Relaxed structures from a DFT study of the reaction P2(g) → P2* (adsorption of a growth species) on clean Ge(001)-2×1

They can include metastable forms and reference structures, such as a clean host or a free molecule. Learned potentials proposed many of the starting structures, and made any amorphous part.

A slab (Ge112H32P2), relaxed in r2SCAN+rVV10 with the first 64 atoms held:
146
Lattice="16.001 0 0 0 16.001 0 0 0 25" pbc="T T F"
H 2 0.829 6
H 6 0.829 6
H 10.001 0.829 6
H 14.001 0.829 6
H 2 3.171 6
H 6 3.171 6
H 10.001 3.171 6
H 14.001 3.171 6
H 2 4.829 6
H 6 4.829 6
H 10.001 4.829 6
H 14.001 4.829 6
H 2 7.171 6
H 6 7.171 6
H 10.001 7.171 6
H 14.001 7.171 6
H 2 8.83 6
H 6 8.83 6
H 10.001 8.83 6
H 14.001 8.83 6
H 2 11.172 6
H 6 11.172 6
H 10.001 11.172 6
H 14.001 11.172 6
H 2 12.83 6
H 6 12.83 6
H 10.001 12.83 6
H 14.001 12.83 6
H 2 15.172 6
H 6 15.172 6
H 10.001 15.172 6
H 14.001 15.172 6
Ge 2 2 7
Ge 6 2 7
Ge 10.001 2 7
Ge 14.001 2 7
Ge 2 6 7
Ge 6 6 7
Ge 10.001 6 7
Ge 14.001 6 7
Ge 2 10.001 7
Ge 6 10.001 7
Ge 10.001 10.001 7
Ge 14.001 10.001 7
Ge 2 14.001 7
Ge 6 14.001 7
Ge 10.001 14.001 7
Ge 14.001 14.001 7
Ge 0 2 8.414
Ge 4 2 8.414
Ge 8.001 2 8.414
Ge 12.001 2 8.414
Ge 0 6 8.414
Ge 4 6 8.414
Ge 8.001 6 8.414
Ge 12.001 6 8.414
Ge 0 10.001 8.414
Ge 4 10.001 8.414
Ge 8.001 10.001 8.414
Ge 12.001 10.001 8.414
Ge 0 14.001 8.414
Ge 4 14.001 8.414
Ge 8.001 14.001 8.414
Ge 12.001 14.001 8.414
Ge 4.036 0.005 9.814
Ge 7.99 0.001 9.82
Ge 15.986 0 9.83
Ge 4.006 4 9.82
Ge 7.934 4 9.824
Ge 12.019 4 9.832
Ge 15.939 4 9.823
Ge 4.036 7.995 9.814
Ge 7.99 8 9.82
Ge 12.078 8.004 9.834
Ge 15.985 8.001 9.83
Ge 3.998 12 9.818
Ge 7.937 12.001 9.816
Ge 12.04 12.001 9.826
Ge 15.947 12.001 9.828
Ge 12.079 15.997 9.834
Ge 10.04 0.005 11.144
Ge 1.967 3.999 11.146
Ge 9.965 4.001 11.148
Ge 10.04 7.997 11.144
Ge 9.982 12 11.117
Ge 2.017 8.012 11.162
Ge 1.967 11.999 11.16
Ge 2.018 15.989 11.162
Ge 6.013 0.028 11.283
Ge 5.964 4 11.32
Ge 13.978 4 11.341
Ge 6.013 7.971 11.283
Ge 5.966 12 11.302
Ge 14.041 8.018 11.361
Ge 13.988 12.001 11.352
Ge 14.042 15.983 11.362
Ge 1.997 2.002 12.533
Ge 10.006 1.997 12.545
Ge 1.998 5.997 12.53
Ge 10.005 6.004 12.544
Ge 10.013 10.02 12.518
Ge 2.02 13.995 12.548
Ge 10.013 13.982 12.517
Ge 2.022 10.005 12.551
Ge 5.934 9.965 12.706
Ge 5.933 14.036 12.708
Ge 5.981 2.003 12.776
Ge 14.025 1.998 12.805
Ge 5.98 5.997 12.777
Ge 14.025 6.003 12.806
Ge 14.054 10.025 12.85
Ge 14.054 13.977 12.852
Ge 8.015 9.991 13.99
Ge 8.016 14.004 13.99
Ge 3.91 1.868 14.128
Ge 11.927 1.879 14.134
Ge 8.065 2.143 14.115
Ge 0.111 5.877 14.15
Ge 8.065 5.852 14.116
Ge 3.908 6.135 14.127
Ge 11.926 6.127 14.134
Ge 3.913 9.894 14.086
Ge 11.906 9.882 14.148
Ge 3.91 14.109 14.085
Ge 11.905 14.124 14.149
Ge 0.109 2.124 14.153
Ge 0.163 10.182 14.207
Ge 0.165 13.821 14.205
Ge 8.981 0.04 14.925
Ge 3.022 4.001 14.918
Ge 11.013 4.002 14.918
Ge 1.035 8.014 14.904
Ge 8.98 7.955 14.926
Ge 1.035 15.989 14.904
Ge 11.019 12.002 15.019
Ge 3.471 12.002 15.268
Ge 8.425 11.998 15.34
Ge 11.371 0.006 15.748
Ge 8.615 3.997 15.735
Ge 3.422 8.028 15.713
Ge 11.37 7.998 15.749
Ge 3.422 15.975 15.713
Ge 0.636 4.001 15.759
Ge 0.856 12.002 15.88
P 4.964 12.024 17.179
P 6.966 12.019 17.325

A slab (Ge112H32P2), relaxed in r2SCAN+rVV10 with the first 64 atoms held:
146
Lattice="16.001 0 0 0 16.001 0 0 0 25" pbc="T T F"
H 2 0.829 6
H 6 0.829 6
H 10.001 0.829 6
H 14.001 0.829 6
H 2 3.171 6
H 6 3.171 6
H 10.001 3.171 6
H 14.001 3.171 6
H 2 4.829 6
H 6 4.829 6
H 10.001 4.829 6
H 14.001 4.829 6
H 2 7.171 6
H 6 7.171 6
H 10.001 7.171 6
H 14.001 7.171 6
H 2 8.83 6
H 6 8.83 6
H 10.001 8.83 6
H 14.001 8.83 6
H 2 11.172 6
H 6 11.172 6
H 10.001 11.172 6
H 14.001 11.172 6
H 2 12.83 6
H 6 12.83 6
H 10.001 12.83 6
H 14.001 12.83 6
H 2 15.172 6
H 6 15.172 6
H 10.001 15.172 6
H 14.001 15.172 6
Ge 2 2 7
Ge 6 2 7
Ge 10.001 2 7
Ge 14.001 2 7
Ge 2 6 7
Ge 6 6 7
Ge 10.001 6 7
Ge 14.001 6 7
Ge 2 10.001 7
Ge 6 10.001 7
Ge 10.001 10.001 7
Ge 14.001 10.001 7
Ge 2 14.001 7
Ge 6 14.001 7
Ge 10.001 14.001 7
Ge 14.001 14.001 7
Ge 0 2 8.414
Ge 4 2 8.414
Ge 8.001 2 8.414
Ge 12.001 2 8.414
Ge 0 6 8.414
Ge 4 6 8.414
Ge 8.001 6 8.414
Ge 12.001 6 8.414
Ge 0 10.001 8.414
Ge 4 10.001 8.414
Ge 8.001 10.001 8.414
Ge 12.001 10.001 8.414
Ge 0 14.001 8.414
Ge 4 14.001 8.414
Ge 8.001 14.001 8.414
Ge 12.001 14.001 8.414
Ge 4.062 0 9.823
Ge 7.982 0 9.832
Ge 12.067 0 9.825
Ge 15.995 0.001 9.82
Ge 4.014 4.001 9.829
Ge 7.922 4.004 9.833
Ge 12.012 3.999 9.82
Ge 15.966 3.996 9.814
Ge 0.003 8.001 9.819
Ge 4.055 8 9.828
Ge 7.962 8.001 9.826
Ge 12.065 8 9.816
Ge 4.015 12 9.83
Ge 7.923 11.997 9.833
Ge 12.012 12.001 9.82
Ge 15.966 12.006 9.814
Ge 2.033 0.001 11.146
Ge 10.036 0 11.147
Ge 9.961 3.996 11.143
Ge 10.02 8.002 11.117
Ge 9.961 12.005 11.142
Ge 1.982 4.013 11.163
Ge 2.034 8.002 11.161
Ge 1.983 11.989 11.163
Ge 6.023 0 11.341
Ge 14.037 0 11.32
Ge 13.988 3.972 11.283
Ge 14.037 8.001 11.302
Ge 13.988 12.03 11.283
Ge 5.96 4.017 11.361
Ge 6.013 8 11.352
Ge 5.96 11.983 11.361
Ge 2.003 1.998 12.533
Ge 9.995 2.004 12.544
Ge 1.98 6.006 12.549
Ge 9.989 6.019 12.517
Ge 9.99 9.983 12.517
Ge 2.003 14.004 12.53
Ge 9.997 13.997 12.543
Ge 1.977 9.997 12.554
Ge 14.07 5.965 12.707
Ge 14.069 10.037 12.705
Ge 5.976 2.002 12.805
Ge 14.022 1.998 12.775
Ge 5.947 9.976 12.85
Ge 5.976 13.997 12.807
Ge 14.022 14.004 12.777
Ge 5.947 6.023 12.851
Ge 11.987 5.997 13.989
Ge 11.988 10.01 13.989
Ge 11.937 1.858 14.114
Ge 0.091 2.132 14.128
Ge 8.075 2.118 14.132
Ge 0.09 5.894 14.087
Ge 8.094 5.875 14.147
Ge 0.086 10.106 14.09
Ge 8.095 10.116 14.145
Ge 0.094 13.866 14.126
Ge 8.076 13.874 14.133
Ge 11.937 14.15 14.115
Ge 3.892 1.876 14.153
Ge 3.837 6.18 14.205
Ge 3.839 9.818 14.208
Ge 3.889 14.123 14.15
Ge 0.978 -0.001 14.918
Ge 2.966 4.013 14.903
Ge 11.022 3.961 14.926
Ge 2.965 11.985 14.904
Ge 11.023 12.046 14.926
Ge 8.99 15.997 14.92
Ge 8.982 7.996 15.014
Ge 0.526 8.001 15.276
Ge 11.576 8.003 15.337
Ge 11.388 0.003 15.734
Ge 0.58 4.026 15.713
Ge 8.63 3.992 15.746
Ge 0.579 11.974 15.714
Ge 8.631 12 15.746
Ge 3.364 -0.002 15.76
Ge 3.15 7.998 15.88
P 15.029 7.969 17.184
P 13.025 7.967 17.326
